Relaxed surfaces of Ag3PTe4 (Pmn21)

Miller indices refer to the conventional cell with roughly a = 8.8 Å, b = 7.7 Å, c = 7.3 Å. A slab's termination, or an adsorbate's site, needn't be the most stable one. Unless it was free, the lattice is the bulk crystal's, which may come from another functional.

A (113) slab (30 Ag, 10 P and 40 Te atoms), relaxed in r2SCAN+rVV10 with the first 28 atoms held:
80
Lattice="11.5043 0 0 3.4909 18.5777 0 0 0 25.2732" pbc="T T F"
Ag 12.503 8.502 10.455
Te 6.158 15.022 10.76
Te 1.748 5.858 10.958
P 7.648 16.978 11.017
Te 9.218 4.688 11.058
Ag 8.043 7.177 11.404
Te 13.45 13.521 11.646
Ag 3.699 15.712 11.723
P 4.094 5.789 11.821
Te 9.03 11.945 11.918
Te 4.798 3.396 12.001
Ag 10.743 14.108 12.014
Te 0.586 1.714 12.462
Ag 11.511 4.378 12.589
Ag 7.505 3.251 12.678
Te 4.996 11.059 12.689
Ag 6.737 13.26 12.761
Te 12.664 9.771 12.983
Te 8.253 0.606 13.182
P 2.65 11.727 13.24
Te 7.711 18.014 13.281
Ag 3.045 1.925 13.627
Te 8.452 8.27 13.87
Ag 10.205 10.461 13.946
P 10.6 0.537 14.044
Te 4.031 6.693 14.141
Ag 5.745 8.857 14.237
Te 3.29 16.722 14.224
Te 3.863 3.618 7.01
Te 8.168 5.291 7.042
Te 3.308 13.863 7.597
Te 11.27 2.867 7.956
Te 10.297 12.102 7.96
Ag 5.571 5.358 8.212
P 13.186 15.526 8.205
Ag 7.635 7.653 8.308
Te 2.488 9.825 8.429
Te 7.435 1.845 8.624
Te 6.753 10.365 8.714
P 9.032 3.719 8.766
Ag 2.064 4.045 8.947
Ag 12.908 12.268 8.999
Ag 11.094 14.446 9.049
Te 3.539 0.095 9.286
Ag 4.312 11.839 9.321
Ag 4.803 2.664 9.359
Ag 0.951 1.03 9.67
P 9.02 10.846 9.656
Te 14.089 17.255 9.732
Te 9.904 8.529 9.774
Te 5.488 7.186 10.318
Ag 8.354 0.06 10.424
Te 10.098 16.456 10.605
Ag 3.897 9.444 10.714
Te 10.275 15.037 14.628
Te 11.526 6.126 14.785
Ag 6.026 16.465 14.872
Ag 9.924 17.728 14.926
Ag 6.033 1.943 14.963
Ag 12.902 14.927 14.996
Ag 5.687 4.75 15.113
Ag 1.661 8.351 15.254
Te 8.277 4.163 15.351
Ag 0.788 3.627 15.453
P 9.16 6.507 15.51
Te 2.827 12.646 15.539
Te 6.698 13.811 15.497
Ag 5.377 11.347 16.027
Te 3.447 3.316 16.051
Te 11.073 1.385 16.501
Ag 7.636 9.777 16.514
Ag 12.394 10.892 16.508
Te 9.743 11.539 16.495
P 9.029 13.951 16.497
Te 5.289 18.408 17.07
Te 5.049 8.846 17.171
Te 5.723 0.345 17.338
Te 8.868 7.541 17.665
P 3.597 1.505 17.784
Te 2.289 8.937 17.8

A (203) slab (30 Ag, 10 P and 40 Te atoms), relaxed in r2SCAN+rVV10 with the first 30 atoms held:
80
Lattice="7.5831 0 0 0 29.7228 0 0 0 25.077" pbc="T T F"
Te 4.965 2.286 10.63
Ag 1.133 24.184 11.059
P 1.372 9.225 11.234
Ag 2.315 16.454 11.302
Te 1.467 19.096 11.3
Ag 2.315 1.842 11.441
Te 0.889 4.169 11.416
Te 2.618 11.37 11.553
Te 2.618 26.466 11.684
Ag 6.45 18.642 12.113
P 6.211 3.683 12.289
Ag 5.268 10.912 12.356
Te 6.116 13.554 12.354
Ag 5.268 26.023 12.495
Te 6.694 28.35 12.47
Te 4.965 5.828 12.607
Te 4.965 20.924 12.738
Ag 1.133 13.1 13.168
P 1.372 27.863 13.343
Ag 2.315 5.37 13.41
Te 1.467 8.011 13.408
Ag 2.315 20.481 13.549
Te 0.889 22.808 13.524
Te 2.618 0.285 13.661
Te 2.618 15.382 13.792
Ag 6.45 7.558 14.222
P 6.211 22.321 14.397
Te 6.116 2.469 14.462
Ag 5.268 29.551 14.464
Ag 5.268 14.939 14.603
Te 5.953 6.31 7.476
Te 2.914 19.135 7.646
Te 1.278 27.356 8.002
Te 7.092 21.013 8.157
P 6.597 26.299 8.187
Te 5.138 28.28 8.192
Te 4.885 13.726 8.46
Ag 5.493 4.147 8.84
Te 1.377 0.306 8.88
Ag 5.321 19.215 9.01
Te 0.762 15.47 9.189
P 1.689 20.489 9.216
Ag 0.279 6.062 9.404
Te 2.44 7.908 9.429
Ag 5.968 11.562 9.549
Te 2.817 22.682 9.481
Ag 2.47 13.531 9.868
Ag 4.913 6.771 9.976
Ag 6.492 0.08 10.093
P 6.172 14.907 10.199
Ag 5.451 22.011 10.15
Te 6.184 24.839 10.208
Ag 3.434 28.837 10.34
Te 6.544 9.198 10.571
Te 4.889 17.016 10.563
Te 6.819 17.176 14.439
Ag 1.278 2.56 14.482
Te 5.076 24.587 14.81
Te 5.147 9.937 14.894
Ag 2.4 24.522 14.891
Ag 2.511 9.573 15.524
P 1.455 16.722 15.517
Te 0.874 11.713 15.59
Ag 5.57 4.925 15.654
Te 2.876 18.797 15.749
Te 1.307 26.88 15.665
Ag 6.044 27.048 15.834
Te 2.833 4.241 15.979
Ag 5.708 19.039 15.952
Ag 0.76 20.288 16.187
Ag 3.49 28.207 16.402
P 6.296 11.212 16.758
Te 6.095 21.569 16.775
Ag 2.557 13.437 16.874
Te 5.249 13.463 16.936
Te 6.987 6.792 16.962
P 1.738 6.154 17.074
Te 5.693 29.399 17.209
Te 3.284 7.862 17.55
Te 1.168 15.675 17.647

A (203) slab (30 Ag, 10 P and 40 Te atoms), relaxed in r2SCAN+rVV10 with the first 30 atoms held:
80
Lattice="7.5831 0 0 0 29.7228 0 0 0 25.077" pbc="T T F"
Te 4.965 2.286 10.63
Ag 1.133 24.184 11.059
P 1.372 9.225 11.234
Ag 2.315 16.454 11.302
Te 1.467 19.096 11.3
Ag 2.315 1.842 11.441
Te 0.889 4.169 11.416
Te 2.618 11.37 11.553
Te 2.618 26.466 11.684
Ag 6.45 18.642 12.113
P 6.211 3.683 12.289
Ag 5.268 10.912 12.356
Te 6.116 13.554 12.354
Ag 5.268 26.023 12.495
Te 6.694 28.35 12.47
Te 4.965 5.828 12.607
Te 4.965 20.924 12.738
Ag 1.133 13.1 13.168
P 1.372 27.863 13.343
Ag 2.315 5.37 13.41
Te 1.467 8.011 13.408
Ag 2.315 20.481 13.549
Te 0.889 22.808 13.524
Te 2.618 0.285 13.661
Te 2.618 15.382 13.792
Ag 6.45 7.558 14.222
P 6.211 22.321 14.397
Te 6.116 2.469 14.462
Ag 5.268 29.551 14.464
Ag 5.268 14.939 14.603
Te 5.956 6.314 7.478
Te 2.844 19.131 7.602
Te 1.29 27.323 8.053
Te 7.06 21.034 8.169
P 6.593 26.309 8.187
Te 5.096 28.255 8.201
Te 4.875 13.739 8.469
Ag 5.481 4.16 8.849
Te 1.361 0.276 8.889
Ag 5.257 19.221 8.924
Te 0.755 15.479 9.194
P 1.66 20.481 9.206
Ag 0.293 6.062 9.393
Te 2.45 7.914 9.434
Te 2.797 22.67 9.475
Ag 5.963 11.577 9.561
Ag 2.461 13.542 9.884
Ag 4.928 6.784 9.985
Ag 6.457 0.066 10.076
P 6.161 14.925 10.206
Ag 5.422 22.009 10.158
Te 6.179 24.836 10.206
Ag 3.443 28.876 10.384
Te 6.543 9.206 10.567
Te 4.889 17.04 10.553
Te 6.821 17.171 14.447
Ag 1.284 2.583 14.454
Te 5.074 24.585 14.81
Te 5.148 9.934 14.887
Ag 2.398 24.522 14.892
Ag 2.515 9.574 15.514
P 1.454 16.711 15.526
Te 0.877 11.714 15.593
Ag 5.571 4.929 15.652
Te 2.866 18.798 15.747
Te 1.306 26.879 15.668
Ag 6.045 27.041 15.821
Ag 5.693 19.032 15.949
Te 2.832 4.247 15.984
Ag 0.745 20.274 16.197
Ag 3.496 28.196 16.4
P 6.301 11.201 16.756
Te 6.085 21.565 16.773
Ag 2.56 13.424 16.888
Te 5.25 13.448 16.926
Te 6.983 6.797 16.967
P 1.736 6.161 17.076
Te 5.701 29.386 17.206
Te 3.283 7.868 17.549
Te 1.211 15.681 17.67

A (122) slab (30 Ag, 10 P and 40 Te atoms), relaxed in r2SCAN+rVV10 with the first 29 atoms held:
80
Lattice="10.4862 0 0 5.0026 18.078 0 0 0 26.8534" pbc="T T F"
Te 1.199 4.131 11.277
Te 12.9 17.666 11.355
Ag 9.671 8.508 11.747
Ag 6.069 1.564 11.798
Te 4.791 10.576 11.915
Ag 13.811 12.954 11.991
Te 7.572 3.872 12.134
Te 8.989 15.006 12.213
Ag 1.432 1.67 12.434
Te 12.195 8.183 12.821
P 9.36 12.654 12.98
Ag 6.069 5.978 13.134
Te 4.791 14.975 13.246
Te 3.986 1.326 13.544
P 13.846 17.004 13.541
Ag 11.918 5.537 13.605
Te 11.685 12.411 13.784
Te 7.898 7.868 13.861
Ag 6.069 9.845 14.304
Ag 9.671 16.789 14.253
Te 10.274 0.779 14.421
Ag 8.809 3.156 14.498
Te 7.572 12.152 14.64
Te 3.986 5.208 14.719
Ag 11.918 9.95 14.941
Te 12.195 16.464 15.327
P 4.357 2.857 15.487
Ag 6.069 14.258 15.64
Te 10.274 5.177 15.753
Te 14.236 16.82 7.474
Te 8.052 9.954 7.795
Te 10.229 17.234 8.062
P 14.441 14.574 8.24
P 3.31 0.719 8.47
Te 9.307 2.775 8.47
Ag 7.204 1.015 8.594
Te 6.188 13.798 8.744
Te 2.596 9.37 8.783
Ag 10.382 9.077 8.916
Ag 6.648 8.269 9.28
Te 4.83 2.48 9.405
Te 8.992 6.696 9.504
Ag 10.045 0.365 9.689
Ag 6.344 11.128 9.686
Te 12.595 13.964 9.729
Ag 3.475 4.743 9.939
Ag 11.611 11.432 9.91
P 9.333 4.346 10.416
Ag 10.823 15.997 10.464
Te 7.112 17.843 10.493
Te 4.917 6.861 10.738
Te 9.039 11.193 10.911
P 3.338 8.76 11.049
Ag 6.427 15.18 11.076
Te 4.019 9.452 15.969
P 8.872 7.291 16.073
Ag 11.698 13.837 16.117
Te 6.583 2.325 16.415
Te 8.051 15.998 16.352
Ag 6.104 17.904 16.791
Te 3.866 13.237 16.871
Te 2.361 2.53 17.006
Ag 4.424 6.852 16.964
Te 10.307 9.157 16.967
Ag 8.417 11.422 17.203
Ag 6.444 4.769 17.374
Ag 1.774 5.278 17.607
Te 7.208 7.224 17.869
P 4.345 10.993 17.932
Ag 4.677 15.64 17.891
Ag 12.622 17.362 17.883
Ag 3.625 0.448 18.124
Te 10.254 13.187 18.299
Ag 12.343 7.977 18.374
P 8.75 15.142 18.648
Te 9.956 0.031 18.963
Te 6.457 10.965 19.065
Te 12.863 10.544 19.325
Te 10.352 16.92 19.372
Te 3.441 6.146 19.471

A (410) slab (30 Ag, 10 P and 40 Te atoms), relaxed in r2SCAN+rVV10 with the first 30 atoms held:
80
Lattice="7.2428 0 0 0 31.5419 0 0 0 24.7044" pbc="T T F"
Te 2.683 31.317 10.46
P 0.194 31.409 10.486
Ag 7.236 15.868 10.552
Te 2.817 16.102 10.618
Te 6.438 2.042 11.106
Ag 3.615 2.276 11.173
P 3.815 18.277 11.239
Te 6.305 18.368 11.265
Ag 0.351 27.108 11.36
Te 3.048 11.627 11.451
Ag 0.351 11.259 11.635
Te 3.048 27.324 11.71
Te 6.669 29.654 12.094
Ag 3.972 14.177 12.17
Te 6.669 13.81 12.354
Ag 3.972 29.87 12.445
Te 2.683 7.068 12.54
P 0.194 7.159 12.566
Ag 7.236 23.16 12.631
Te 2.817 23.395 12.698
Te 6.438 9.334 13.186
Ag 3.615 9.568 13.253
P 3.815 25.569 13.319
Te 6.305 25.661 13.345
Ag 0.351 2.858 13.44
Te 3.048 18.919 13.531
Ag 0.351 18.551 13.714
Te 3.048 3.074 13.79
Te 6.669 5.405 14.174
Ag 3.972 21.47 14.25
Te 3.585 27.983 6.764
Te 2.886 12.946 7.814
Te 6.798 15.991 7.854
Te 2.368 24.134 8.224
Te 3.025 8.928 8.317
Ag 1.331 28.538 8.269
Te 6.661 30.685 8.285
Ag 4.051 29.815 8.648
Te 6.358 26.706 8.743
Ag 0.315 13.567 8.787
Ag 4.562 14.911 8.806
Te 6.353 11.12 8.924
Ag 3.478 26.568 9.105
P 3.842 11.1 9.154
Te 3.303 4.273 9.363
Ag 0.58 8.875 9.527
Te 3.023 19.846 9.488
P 0.411 24.745 9.509
Ag 3.781 6.884 9.996
Te 6.239 22.779 10.056
Ag 3.357 22.463 10.181
Ag 0.835 4.08 10.35
Te 6.589 6.538 10.334
Ag 0.599 20.617 10.444
Ag 4.215 16.512 14.321
Te 6.699 21.148 14.413
Ag 3.941 5.617 14.489
P 0.298 14.379 14.628
Ag 7.016 30.042 14.805
Te 2.786 30.685 14.807
Te 2.802 14.232 14.857
Ag 4.43 11.9 15.002
P 3.957 1.267 15.213
Te 6.37 1.22 15.358
Te 6.724 16.565 15.44
Te 2.983 26.293 15.527
Ag 7.18 10.045 15.733
Ag 0.198 26.613 15.651
Ag 4.486 28.717 15.663
Te 2.748 9.929 15.846
Ag 0.463 6.868 16.287
Te 6.656 12.748 16.27
Ag 4.167 23.911 16.369
P 0.323 22.128 16.522
Te 2.697 21.664 16.804
Te 2.98 6.073 17.01
Te 6.726 28.695 17.146
Te 6.742 24.311 17.178
P 3.757 8.345 17.441
Te 6.165 8.532 17.806

A (410) slab (30 Ag, 10 P and 40 Te atoms), relaxed in r2SCAN+rVV10 with the first 30 atoms held:
80
Lattice="7.2428 0 0 0 31.5419 0 0 0 24.7044" pbc="T T F"
Te 2.683 31.317 10.46
P 0.194 31.409 10.486
Ag 7.236 15.868 10.552
Te 2.817 16.102 10.618
Te 6.438 2.042 11.106
Ag 3.615 2.276 11.173
P 3.815 18.277 11.239
Te 6.305 18.368 11.265
Ag 0.351 27.108 11.36
Te 3.048 11.627 11.451
Ag 0.351 11.259 11.635
Te 3.048 27.324 11.71
Te 6.669 29.654 12.094
Ag 3.972 14.177 12.17
Te 6.669 13.81 12.354
Ag 3.972 29.87 12.445
Te 2.683 7.068 12.54
P 0.194 7.159 12.566
Ag 7.236 23.16 12.631
Te 2.817 23.395 12.698
Te 6.438 9.334 13.186
Ag 3.615 9.568 13.253
P 3.815 25.569 13.319
Te 6.305 25.661 13.345
Ag 0.351 2.858 13.44
Te 3.048 18.919 13.531
Ag 0.351 18.551 13.714
Te 3.048 3.074 13.79
Te 6.669 5.405 14.174
Ag 3.972 21.47 14.25
Te 3.415 28.009 6.707
Te 2.914 12.951 7.824
Te 6.817 15.976 7.848
Ag 1.227 28.557 8.217
Te 3.043 8.92 8.325
Te 2.434 24.208 8.269
Te 6.593 30.694 8.296
Ag 4.014 29.715 8.682
Ag 0.337 13.557 8.792
Te 6.429 26.67 8.761
Te 6.368 11.11 8.926
Ag 4.6 14.898 8.851
Ag 3.555 26.66 9.084
P 3.855 11.096 9.157
Te 3.327 4.272 9.348
Ag 0.593 8.865 9.523
Te 3.021 19.87 9.513
P 0.514 24.778 9.66
Ag 3.812 6.878 10.006
Te 6.298 22.78 10.025
Ag 3.446 22.499 10.177
Te 6.615 6.519 10.329
Ag 0.878 4.056 10.382
Ag 0.624 20.63 10.531
Ag 4.223 16.524 14.33
Te 6.698 21.15 14.413
Ag 3.942 5.61 14.483
P 0.3 14.372 14.63
Ag 7.031 30.054 14.802
Te 2.792 30.693 14.8
Te 2.805 14.241 14.856
Ag 4.428 11.915 14.968
P 3.94 1.287 15.27
Te 6.366 1.223 15.357
Te 6.731 16.559 15.444
Te 2.983 26.301 15.525
Ag 4.49 28.722 15.644
Ag 7.214 10.01 15.732
Ag 0.199 26.61 15.654
Te 2.77 9.939 15.858
Ag 0.477 6.874 16.279
Te 6.664 12.723 16.254
Ag 4.164 23.915 16.372
P 0.317 22.12 16.53
Te 2.696 21.666 16.799
Te 2.991 6.07 17.005
Te 6.722 28.701 17.137
Te 6.74 24.309 17.182
P 3.77 8.338 17.445
Te 6.177 8.527 17.813

A (013) slab (30 Ag, 10 P and 40 Te atoms), relaxed in r2SCAN+rVV10 with the first 30 atoms held:
80
Lattice="8.6513 0 0 0 23.8743 0 0 0 25.8505" pbc="T T F"
Te 2.298 18.969 10.957
Te 6.354 18.969 10.957
Ag 2.306 21.775 11.034
Ag 6.346 21.775 11.034
Te 2.028 5.656 11.396
Te 6.623 5.656 11.396
Ag 4.326 7.243 11.485
P 0 7.076 11.749
Te 0 14.966 11.849
Te 4.326 15.557 11.801
Ag 0 17.726 11.948
Te 4.326 2.212 12.109
P 4.326 18.015 12.067
Te 0 1.702 12.412
Ag 2.02 3.411 13.08
Ag 6.631 3.411 13.08
Te 2.298 11.744 13.258
Te 6.354 11.744 13.258
Ag 2.306 14.549 13.334
Ag 6.346 14.549 13.334
Te 2.028 22.304 13.696
Te 6.623 22.304 13.696
Ag 4.326 0.017 13.786
P 0 23.724 14.05
Te 0 7.74 14.15
Te 4.326 8.332 14.101
Ag 0 10.5 14.249
P 4.326 10.789 14.367
Te 4.326 18.861 14.41
Te 0 18.35 14.712
Te 0 5.009 6.763
Te 4.326 16.348 6.99
P 4.326 8.282 7.517
Te 4.326 5.923 7.625
Te 0 16.363 8.033
Ag 0 7.121 8.362
Te 2.283 2.126 8.523
Te 6.369 2.126 8.523
Ag 1.839 4.878 8.772
Ag 6.812 4.878 8.772
Te 2.016 12.998 8.836
Te 6.636 12.998 8.836
Ag 2.615 17.272 8.815
Ag 6.037 17.272 8.815
Ag 4.326 14.653 9.14
P 0 14.321 9.419
Te 0 22.083 9.538
Te 4.326 22.766 9.456
Ag 0 0.931 9.608
P 4.326 1.359 9.742
Te 4.326 9.318 9.744
Te 0 9.069 10.198
Ag 2.129 10.879 10.609
Ag 6.522 10.879 10.609
Ag 0 3.284 15.507
Ag 1.989 20.091 15.518
Ag 6.662 20.091 15.518
Te 2.482 4.487 15.552
Te 6.169 4.487 15.552
Ag 4.326 16.442 15.602
Ag 2.325 7.391 15.714
Ag 6.327 7.391 15.714
Te 1.951 15.188 16.002
Te 6.7 15.188 16.002
Te 0 0.609 16.422
Te 4.326 0.931 16.447
P 0 16.723 16.588
Te 4.326 11.357 16.808
P 4.326 3.393 16.941
Ag 1.913 12.685 16.934
Ag 6.738 12.685 16.934
Te 0 10.819 17.027
Ag 2.225 22.953 16.952
Ag 6.427 22.953 16.952
Ag 4.326 8.637 17.598
Te 2.936 20.607 18.036
Te 5.716 20.607 18.036
Te 1.869 7.549 18.39
Te 6.783 7.549 18.39
P 0 9.167 18.907

A (013) slab (30 Ag, 10 P and 40 Te atoms), relaxed in r2SCAN+rVV10 with the first 30 atoms held:
80
Lattice="8.6513 0 0 0 23.8743 0 0 0 25.8505" pbc="T T F"
Te 2.298 18.969 10.957
Te 6.354 18.969 10.957
Ag 2.306 21.775 11.034
Ag 6.346 21.775 11.034
Te 2.028 5.656 11.396
Te 6.623 5.656 11.396
Ag 4.326 7.243 11.485
P 0 7.076 11.749
Te 0 14.966 11.849
Te 4.326 15.557 11.801
Ag 0 17.726 11.948
Te 4.326 2.212 12.109
P 4.326 18.015 12.067
Te 0 1.702 12.412
Ag 2.02 3.411 13.08
Ag 6.631 3.411 13.08
Te 2.298 11.744 13.258
Te 6.354 11.744 13.258
Ag 2.306 14.549 13.334
Ag 6.346 14.549 13.334
Te 2.028 22.304 13.696
Te 6.623 22.304 13.696
Ag 4.326 0.017 13.786
P 0 23.724 14.05
Te 0 7.74 14.15
Te 4.326 8.332 14.101
Ag 0 10.5 14.249
P 4.326 10.789 14.367
Te 4.326 18.861 14.41
Te 0 18.35 14.712
Te 0 4.996 6.764
Te 4.326 16.348 6.955
P 4.326 8.328 7.536
Te 4.326 5.97 7.645
Te 0 16.418 8.053
Ag 0 7.112 8.36
Te 2.285 2.128 8.53
Te 6.366 2.128 8.53
Ag 1.845 4.878 8.771
Ag 6.807 4.878 8.771
Te 2.01 13.019 8.836
Te 6.641 13.019 8.836
Ag 2.663 17.305 8.798
Ag 5.989 17.305 8.798
Ag 4.326 14.675 9.132
P 0 14.35 9.412
Te 4.326 22.762 9.456
Ag 0 0.939 9.636
Te 0 22.084 9.553
P 4.326 1.356 9.749
Te 4.326 9.345 9.772
Te 0 9.059 10.197
Ag 2.112 10.897 10.603
Ag 6.539 10.897 10.603
Ag 1.992 20.097 15.508
Ag 6.66 20.097 15.508
Te 2.441 4.452 15.577
Te 6.21 4.452 15.577
Ag 4.326 16.447 15.62
Ag 2.338 7.348 15.712
Ag 6.314 7.348 15.712
Ag 0 3.248 15.819
Te 1.954 15.185 16.004
Te 6.697 15.185 16.004
Te 0 0.532 16.445
Te 4.326 0.934 16.435
P 0 16.712 16.581
Te 4.326 11.357 16.804
P 4.326 3.395 16.918
Ag 1.902 12.674 16.924
Ag 6.75 12.674 16.924
Ag 2.265 22.896 16.907
Ag 6.387 22.896 16.907
Te 0 10.791 17.027
Ag 4.326 8.644 17.602
Te 2.938 20.559 18.04
Te 5.713 20.559 18.04
Te 1.888 7.527 18.388
Te 6.764 7.527 18.388
P 0 9.119 18.885

A (103) slab (30 Ag, 10 P and 40 Te atoms), relaxed in r2SCAN+rVV10 with the first 28 atoms held:
80
Lattice="7.5831 0 0 0 26.9457 0 0 0 25.7513" pbc="T T F"
P 1.372 9.254 10.881
P 6.211 22.727 10.881
Te 1.467 0.252 10.954
Te 6.116 13.725 10.954
Ag 5.268 11.158 11.575
Ag 2.315 24.631 11.575
Ag 6.45 0.002 11.851
Te 4.965 2.367 11.922
Ag 1.133 13.475 11.851
Te 2.618 15.84 11.922
Te 0.889 4.383 12.245
Te 6.694 17.856 12.245
Ag 2.315 2.127 12.815
Ag 5.268 15.599 12.815
Te 4.965 6.274 13.012
Te 2.618 19.747 13.012
P 6.211 4.114 13.207
P 1.372 17.587 13.207
Te 1.467 8.585 13.279
Te 6.116 22.058 13.279
Ag 2.315 6.018 13.9
Ag 5.268 19.491 13.9
Ag 6.45 8.335 14.176
Te 4.965 10.7 14.248
Ag 1.133 21.808 14.176
Te 2.618 24.173 14.248
Te 0.889 12.716 14.57
Te 6.694 26.189 14.57
Te 4.886 13.275 7.246
Te 2.697 26.748 7.246
Te 6.835 1.742 7.736
Te 0.748 15.214 7.736
Te 6.087 5.656 7.971
Te 1.496 19.128 7.971
Te 2.671 3.584 8.602
Ag 2.43 13.319 8.62
Te 4.912 17.057 8.602
Ag 5.154 26.792 8.62
P 1.524 1.427 8.698
P 6.059 14.9 8.698
Ag 5.987 11.39 8.812
Ag 1.596 24.863 8.812
Ag 5.452 3.53 9.488
Te 2.562 7.611 9.47
Ag 2.131 17.002 9.488
Te 5.021 21.084 9.47
Ag 0.718 5.425 9.562
Ag 6.865 18.898 9.562
Te 6.568 9.114 10.101
Te 1.015 22.587 10.101
Ag 5.079 6.459 10.311
Ag 2.504 19.932 10.311
Te 2.595 11.453 10.645
Te 4.988 24.926 10.645
Ag 2.305 10.415 15.222
Ag 5.278 23.888 15.222
Te 2.532 1.193 15.382
Te 5.051 14.665 15.382
P 6.241 12.436 15.613
P 1.342 25.909 15.613
Ag 5.166 1.081 15.661
Te 6.119 3.603 15.672
Ag 2.417 14.553 15.661
Te 1.464 17.075 15.672
Ag 1.211 3.454 16.052
Ag 6.372 16.927 16.052
Te 2.432 5.788 16.645
Te 5.151 19.261 16.645
Ag 5.08 5.873 16.763
Ag 2.503 19.346 16.763
Te 6.73 7.908 16.941
Te 0.853 21.38 16.941
Te 2.31 9.688 17.859
Ag 4.973 9.771 17.895
Ag 2.61 23.243 17.895
Te 5.273 23.161 17.859
Te 6.418 12.072 17.978
Te 1.165 25.545 17.978
P 1.27 7.452 18.184
P 6.313 20.925 18.184

A (011) slab (12 Ag, 4 P and 16 Te atoms), relaxed in r2SCAN+rVV10 with the first 12 atoms held:
32
Lattice="8.6513 0 0 0 10.4862 0 0 0 24.8752" pbc="T T F"
Te 4.326 4.285 10.617
Te 0 3.775 10.92
Te 4.326 8.398 11.512
Ag 2.02 9.901 11.859
Ag 6.631 9.901 11.859
Te 0 8.072 12.008
Ag 2.306 4.052 12.438
Ag 6.346 4.052 12.438
Te 2.298 1.497 13.6
Te 6.354 1.497 13.6
Ag 4.326 7.161 13.982
P 0 7.127 14.292
Te 2.332 6.726 8.256
Te 6.309 7.009 8.286
P 0.283 2.255 8.939
Ag 0.928 8.924 9.088
Te 7.285 0.365 9.197
Te 2.312 0.824 9.417
Ag 4.936 1.744 9.516
Ag 8.58 6.298 9.738
P 4.374 6.647 9.7
Te 2.018 5.619 14.692
Te 6.596 5.707 14.654
Ag 0.051 1.101 15.125
P 4.318 1.132 15.059
Te 0.429 8.8 16.024
Te 4.387 9.376 16.042
Ag 1.357 3.415 16.267
Ag 7.101 3.591 16.283
Te 4.245 3.022 16.635
Ag 6.852 10.259 16.77
Te 8.388 1.889 17.889

A (012) slab (24 Ag, 8 P and 32 Te atoms), relaxed in r2SCAN+rVV10 with the first 22 atoms held:
64
Lattice="8.6513 0 0 0 16.8068 0 0 0 27.4715" pbc="T T F"
Ag 2.02 0.679 11.741
Ag 6.631 0.679 11.741
Ag 0 7.862 11.928
P 4.326 8.165 12.006
Te 4.326 5.694 12.079
Te 0 5.115 12.208
Ag 4.326 14.221 12.904
Te 2.028 12.637 13.032
Te 6.623 12.637 13.032
P 0 14.092 13.188
Ag 2.306 4.905 13.736
Ag 6.346 4.905 13.736
Te 2.298 2.115 14.044
Te 6.354 2.115 14.044
Te 4.326 9.323 14.211
Te 0 8.859 14.58
Ag 2.02 10.643 15.009
Ag 6.631 10.643 15.009
Ag 0 1.019 15.196
P 4.326 1.322 15.273
Te 4.326 15.658 15.347
Te 0 15.079 15.475
Te 4.421 5.723 7.172
Te 2.353 14.956 7.565
Te 6.382 15.099 7.659
Te 0.051 5.879 8.215
Te 0.009 11.28 8.404
Ag 1.771 0.437 8.767
Ag 6.115 6.94 8.839
Ag 2.68 6.846 8.858
P 4.402 14.553 8.938
Ag 8.627 13.96 9.028
Te 4.35 12.166 9.494
Te 6.733 2.563 9.598
Ag 4.599 4.426 9.563
Te 2.142 2.845 9.834
P 8.627 4.108 9.918
Ag 1.629 11.816 10.459
Ag 7.05 11.805 10.469
Te 2.297 8.881 10.669
Te 6.366 8.916 10.706
Te 4.33 16.129 10.946
Te 8.646 15.675 11.262
Te 2.177 5.912 16.266
Te 6.556 5.991 16.261
P 0.083 7.286 16.501
Ag 4.273 7.78 16.523
Ag 2.32 15.121 17.112
Ag 6.35 15.135 17.101
Te 6.063 12.212 17.227
Te 2.306 12.257 17.189
Ag 1.914 3.569 17.518
Ag 6.704 3.647 17.499
Te 4.328 2.244 17.593
Ag 8.577 11.007 17.621
Ag 6.4 9.272 17.763
Te 8.607 1.799 17.888
Te 0.17 8.373 18.675
P 4.119 11.544 18.783
Ag 4.336 16.52 18.822
Te 3.958 9.074 18.951
Te 1.859 15.608 19.742
Te 6.801 15.572 19.736
P 8.641 0.482 20.016

A (012) slab (24 Ag, 8 P and 32 Te atoms), relaxed in r2SCAN+rVV10 with the first 22 atoms held:
64
Lattice="8.6513 0 0 0 16.8068 0 0 0 27.4715" pbc="T T F"
Ag 2.02 0.679 11.741
Ag 6.631 0.679 11.741
Ag 0 7.862 11.928
P 4.326 8.165 12.006
Te 4.326 5.694 12.079
Te 0 5.115 12.208
Ag 4.326 14.221 12.904
Te 2.028 12.637 13.032
Te 6.623 12.637 13.032
P 0 14.092 13.188
Ag 2.306 4.905 13.736
Ag 6.346 4.905 13.736
Te 2.298 2.115 14.044
Te 6.354 2.115 14.044
Te 4.326 9.323 14.211
Te 0 8.859 14.58
Ag 2.02 10.643 15.009
Ag 6.631 10.643 15.009
Ag 0 1.019 15.196
P 4.326 1.322 15.273
Te 4.326 15.658 15.347
Te 0 15.079 15.475
Te 4.406 5.714 7.158
Te 2.322 14.965 7.565
Te 6.372 15.139 7.651
Te 0.043 5.915 8.233
Te 0.004 11.202 8.434
Ag 1.736 0.441 8.771
Ag 6.071 6.959 8.827
Ag 2.707 6.879 8.853
P 4.392 14.59 8.925
Ag 8.601 13.939 8.976
Te 4.341 12.197 9.483
Te 6.736 2.566 9.595
Ag 4.592 4.427 9.561
Te 2.136 2.849 9.826
P 8.624 4.114 9.919
Ag 7.041 11.831 10.464
Ag 1.62 11.86 10.454
Te 2.295 8.893 10.674
Te 6.371 8.919 10.704
Te 4.327 16.136 10.95
Te 8.643 15.659 11.258
Te 2.176 5.904 16.266
Te 6.555 5.985 16.259
P 0.082 7.279 16.498
Ag 4.263 7.774 16.522
Ag 2.332 15.118 17.127
Ag 6.338 15.115 17.11
Te 6.065 12.208 17.229
Te 2.281 12.262 17.189
Ag 1.909 3.561 17.522
Ag 6.719 3.64 17.497
Te 4.331 2.247 17.59
Ag 6.401 9.24 17.746
Ag 8.566 11.002 17.659
Te 8.61 1.78 17.891
Te 0.168 8.355 18.675
P 4.111 11.566 18.766
Ag 4.347 16.541 18.844
Te 3.96 9.098 18.942
Te 6.798 15.564 19.742
Te 1.883 15.608 19.758
P 8.648 0.458 20.016
